Relaxed surfaces of Sb2TeS2 (R3m)

Miller indices refer to the conventional cell with roughly a = 4.0 Å, c = 28.7 Å. A slab's termination, or an adsorbate's site, needn't be the most stable one. Unless it was free, the lattice is the bulk crystal's, which may come from another functional.

A (0001) slab (4 S, 4 Sb and 2 Te atoms), relaxed in r2SCAN+rVV10 with the first 4 atoms held:
10
Lattice="4.0257 0 0 -2.0128 3.4863 0 0 0 30.4941" pbc="T T F"
Sb 0 0 11.987
Te 2.013 1.162 13.781
S 0 2.324 16.713
Sb 0 0 18.077
S 0 0 7.171
Sb 2.013 1.162 8.51
S 0 2.324 10.259
S 2.013 1.162 19.818
Sb 0 2.324 21.55
Te 0 0 23.351

A (11-20) slab (12 S, 12 Sb and 6 Te atoms), relaxed in r2SCAN+rVV10 with the first 10 atoms held:
30
Lattice="6.9726 0 0 2.3242 9.5729 0 0 0 24.3441" pbc="T T F"
Te 4.648 1.791 11.166
S 2.324 4.723 11.166
Sb 6.973 6.088 11.166
S 4.648 7.793 11.166
Sb 2.324 9.57 11.166
Te 1.162 1.791 13.178
S 5.811 4.723 13.178
Sb 3.486 6.088 13.178
S 8.135 7.793 13.178
Sb 5.811 9.57 13.178
Te 4.565 1.375 6.795
Sb 9.224 9.389 6.94
S 2.599 4.573 7.214
Sb 7.479 5.791 7.158
S 4.837 7.643 7.226
S 8.398 7.697 8.628
Te 1.138 1.541 8.887
Sb 3.856 6.05 8.88
Sb 5.787 9.402 8.912
S 6.186 4.642 8.969
S 2.699 4.642 15.375
Sb 2.3 9.402 15.432
Te 4.625 1.541 15.457
Sb 7.342 6.05 15.464
S 4.912 7.697 15.716
S 6.085 4.573 17.13
S 8.323 7.643 17.118
Sb 3.993 5.791 17.186
Sb 5.737 9.389 17.404
Te 1.078 1.375 17.549

A (01-18) slab (12 S, 12 Sb and 6 Te atoms), relaxed in r2SCAN+rVV10 with the first 10 atoms held:
30
Lattice="4.0257 0 0 0 13.3444 0 0 0 28.0771" pbc="T T F"
S 0 12.265 12.142
Sb 2.013 0.709 12.259
S 0 2.743 12.614
Sb 2.013 4.827 13.018
Te 0 6.924 13.434
S 2.013 9.836 14.643
Sb 0 11.625 14.76
S 2.013 0.314 15.115
Sb 0 2.398 15.519
Te 2.013 4.495 15.935
S 0 3.37 7.21
Sb 2.013 5.279 7.324
S 0 7.163 7.635
Sb 2.013 9.922 7.76
Te 0 11.866 7.997
S 2.013 1.107 9.625
Sb 0 2.884 9.645
S 2.013 5.001 9.798
Sb 0 7.183 10.225
Te 2.013 9.292 10.565
S 0 7.142 17.45
Sb 2.013 8.952 17.586
S 0 10.964 18.081
Sb 2.013 13.32 18.073
Te 0 2.016 18.479
S 2.013 4.82 19.495
Sb 0 6.361 19.826
S 2.013 8.704 20.097
Sb 0 10.66 20.542
Te 2.013 12.832 20.92

A (0 1 -1 11) slab (12 S, 12 Sb and 6 Te atoms), relaxed in r2SCAN+rVV10 with the first 12 atoms held:
30
Lattice="4.0257 0 0 2.0128 15.9703 0 0 0 27.2583" pbc="T T F"
S 4.026 8.726 11.32
Sb 2.013 10.474 11.715
Te 4.026 3.248 11.759
S 4.026 12.427 12.384
Sb 2.013 14.422 13.109
S 2.013 5.936 13.409
Te 2.013 0.458 13.849
Sb 4.026 7.684 13.805
S 2.013 9.636 14.474
Sb 4.026 11.632 15.199
S 4.026 3.145 15.499
Te 2.013 13.637 15.939
S 4.026 14.06 7.221
Sb 2.013 15.95 7.685
S 2.013 1.748 8.272
Sb 4.026 4.378 9.078
S 2.013 11.337 9.207
Te 2.013 6.273 9.547
Sb 4.026 13.099 9.486
S 2.013 15.199 10.088
Sb 2.013 1.273 10.881
Sb 2.013 4.85 16.043
S 4.026 6.753 16.944
S 2.013 0.47 17.297
Sb 2.013 8.952 17.453
Sb 4.026 1.954 17.77
Te 4.026 10.94 18.109
S 2.013 4.127 18.547
Sb 4.026 5.896 19.3
Te 2.013 7.982 20.132
